Relaxed structures: F-43m GaAs(100) on Pa-3 RuS2(100)

2 cells of GaAs(100) on 1 of RuS2(100), with [001] along [010]; the film is strained by −0.6% and −0.6% in the plane and +0.5% along its normal. The learned potential PET-MAD placed the film on the substrate, for up to three pairs of terminations. DFT then relaxed up to 6 Å on each side of the interface, with the rest of the substrate held and the rest of the film rigid, and the same atoms of each slab alone.

The interface (16 As, 16 Ga, 16 Ru and 32 S atoms), relaxed in r2SCAN+rVV10:
80
Lattice="5.6178 0 0 0 5.6178 0 0 0 56" pbc="T T F"
S 4.988 0.564 6.507
S 3.441 3.375 6.512
Ru 5.586 2.696 7.209
Ru 2.845 5.503 7.211
S 2.179 2.099 7.714
S 0.631 4.908 7.716
S 4.995 2.156 9.279
S 3.435 4.965 9.282
Ru 2.824 2.804 9.922
Ru 5.607 5.613 9.922
S 2.17 0.631 10.563
S 0.641 3.44 10.561
S 4.989 0.629 12.105
S 3.438 3.438 12.105
Ru 2.809 0 12.734
Ru 0 2.809 12.734
S 2.18 2.18 13.363
S 0.629 4.989 13.363
S 4.989 2.18 14.914
S 3.438 4.989 14.914
Ru 0 0 15.543
Ru 2.809 2.809 15.543
S 2.18 0.629 16.172
S 0.629 3.438 16.172
S 4.989 0.629 17.723
S 3.438 3.438 17.723
Ru 2.809 0 18.352
Ru 0 2.809 18.352
S 2.18 2.18 18.981
S 0.629 4.989 18.981
S 4.989 2.18 20.532
S 3.438 4.989 20.532
Ru 0 0 21.161
Ru 2.809 2.809 21.161
S 2.18 0.629 21.79
S 0.629 3.438 21.79
S 4.987 0.632 23.334
S 3.444 3.44 23.336
Ru 5.616 2.806 23.969
Ru 2.817 5.615 23.966
S 2.185 2.175 24.604
S 0.631 4.992 24.596
S 4.968 2.15 26.169
S 3.466 4.971 26.15
Ru 2.776 2.776 26.762
Ru 0.028 5.585 26.76
S 0.621 3.458 27.293
S 2.215 0.595 27.356
Ga 1.305 2.184 29.179
As 5.396 0.369 29.334
As 3.217 3.567 29.333
Ga 1.39 4.709 30.722
Ga 4.13 1.86 30.841
As 0.025 3.238 32.21
As 2.758 0.433 32.253
Ga 4.221 4.647 33.632
Ga 1.391 1.857 33.668
As 5.614 0.444 35.068
As 2.805 3.253 35.068
Ga 4.21 1.848 36.488
Ga 1.401 4.657 36.488
As 2.805 0.444 37.908
As 5.614 3.253 37.908
Ga 1.401 1.848 39.327
Ga 4.21 4.657 39.327
As 5.614 0.444 40.747
As 2.805 3.253 40.747
Ga 4.21 1.848 42.167
Ga 1.401 4.657 42.167
As 2.805 0.444 43.587
As 5.614 3.253 43.587
Ga 1.401 1.848 45.007
Ga 4.21 4.657 45.007
As 5.611 0.443 46.415
As 2.805 3.256 46.417
Ga 4.206 1.846 47.868
Ga 1.398 4.657 47.872
As 2.592 0.657 49.383
As 0.203 3.041 49.382
Ga 4.202 4.655 49.477

The strained slab of F-43m GaAs(100) alone (16 As and 16 Ga atoms), relaxed in r2SCAN+rVV10:
32
Lattice="5.6178 0 0 0 5.6178 0 0 0 33.6" pbc="T T F"
Ga 1.425 1.866 6.597
As 5.43 0.253 6.744
As 3.039 3.48 6.744
Ga 4.234 1.866 8.266
Ga 1.425 4.675 8.266
As 2.829 0.463 9.709
As 0.023 3.268 9.708
Ga 1.426 1.865 11.127
Ga 4.235 4.674 11.123
As 0.023 0.46 12.544
As 2.832 3.269 12.544
Ga 4.236 1.864 13.963
Ga 1.427 4.673 13.963
As 2.832 0.46 15.383
As 0.023 3.269 15.383
Ga 1.427 1.864 16.803
Ga 4.236 4.673 16.803
As 0.023 0.46 18.223
As 2.832 3.269 18.223
Ga 4.236 1.864 19.643
Ga 1.427 4.673 19.643
As 2.832 0.46 21.063
As 0.023 3.269 21.063
Ga 1.427 1.864 22.482
Ga 4.236 4.673 22.482
As 0.02 0.459 23.891
As 2.832 3.272 23.892
Ga 4.233 1.862 25.343
Ga 1.424 4.673 25.347
As 2.619 0.673 26.858
As 0.229 3.057 26.858
Ga 4.229 4.671 26.952

The interface (16 As, 16 Ga, 16 Ru and 32 S atoms), relaxed in r2SCAN+rVV10:
80
Lattice="5.6178 0 0 0 5.6178 0 0 0 60.48" pbc="T T F"
S 4.988 0.564 7.797
S 3.441 3.375 7.801
Ru 5.586 2.696 8.498
Ru 2.845 5.503 8.5
S 2.179 2.099 9.003
S 0.631 4.908 9.005
S 4.995 2.156 10.568
S 3.435 4.965 10.572
Ru 2.824 2.804 11.212
Ru 5.607 5.613 11.211
S 2.17 0.631 11.852
S 0.641 3.44 11.851
S 4.989 0.629 13.395
S 3.438 3.438 13.395
Ru 2.809 0 14.024
Ru 0 2.809 14.024
S 2.18 2.18 14.652
S 0.629 4.989 14.652
S 4.989 2.18 16.204
S 3.438 4.989 16.204
Ru 0 0 16.832
Ru 2.809 2.809 16.832
S 2.18 0.629 17.461
S 0.629 3.438 17.461
S 4.989 0.629 19.013
S 3.438 3.438 19.013
Ru 2.809 0 19.641
Ru 0 2.809 19.641
S 2.18 2.18 20.27
S 0.629 4.989 20.27
S 4.989 2.18 21.822
S 3.438 4.989 21.822
Ru 0 0 22.45
Ru 2.809 2.809 22.45
S 2.18 0.629 23.079
S 0.629 3.438 23.079
S 4.991 0.626 24.635
S 3.451 3.419 24.628
Ru 0.028 2.794 25.271
Ru 2.805 5.611 25.26
S 2.217 2.153 25.91
S 0.616 4.979 25.933
S 3.455 5.016 27.361
S 5.105 2.187 27.466
Ru 2.97 2.923 28.028
Ru 5.515 5.566 28.151
S 0.908 3.568 28.595
S 1.494 0.992 29.717
As 4.122 4.059 29.87
Ga 0.151 2.569 30.936
Ga 2.766 5.469 31.233
As 4.294 1.236 32.488
As 1.428 3.932 32.528
Ga 2.868 2.57 33.941
Ga 5.615 5.366 33.905
As 1.437 1.146 35.326
As 4.246 3.976 35.363
Ga 0.033 2.563 36.758
Ga 2.842 5.372 36.758
As 4.247 1.159 38.178
As 1.438 3.968 38.178
Ga 2.842 2.563 39.598
Ga 0.033 5.372 39.598
As 1.438 1.159 41.018
As 4.247 3.968 41.018
Ga 0.033 2.563 42.438
Ga 2.842 5.372 42.438
As 4.247 1.159 43.857
As 1.438 3.968 43.857
Ga 2.842 2.563 45.277
Ga 0.033 5.372 45.277
As 1.438 1.159 46.697
As 4.247 3.968 46.697
Ga 0.017 2.578 48.122
Ga 2.856 5.356 48.116
As 4.243 1.156 49.559
As 1.437 3.971 49.559
Ga 0.38 0.102 50.897
Ga 2.49 2.212 50.89
As 1.402 1.197 52.685

The strained slab of F-43m GaAs(100) alone (16 As and 16 Ga atoms), relaxed in r2SCAN+rVV10:
32
Lattice="5.6178 0 0 0 5.6178 0 0 0 38.4" pbc="T T F"
As 4.293 4.008 7.529
Ga 5.297 2.925 9.32
Ga 3.209 5.012 9.321
As 4.249 1.164 10.666
As 1.448 3.965 10.666
Ga 2.839 2.555 12.112
Ga 0.058 5.391 12.101
As 1.447 1.162 13.535
As 4.259 3.974 13.517
Ga 0.044 2.568 14.942
Ga 2.853 5.377 14.942
As 4.257 1.163 16.362
As 1.448 3.972 16.362
Ga 2.853 2.568 17.781
Ga 0.044 5.377 17.781
As 1.448 1.163 19.201
As 4.257 3.972 19.201
Ga 0.044 2.568 20.621
Ga 2.853 5.377 20.621
As 4.257 1.163 22.041
As 1.448 3.972 22.041
Ga 2.853 2.568 23.461
Ga 0.044 5.377 23.461
As 1.448 1.163 24.881
As 4.257 3.972 24.881
Ga 0.028 2.582 26.305
Ga 2.866 5.36 26.299
As 4.253 1.16 27.742
As 1.447 3.975 27.743
Ga 0.39 0.106 29.081
Ga 2.501 2.217 29.073
As 1.412 1.202 30.869
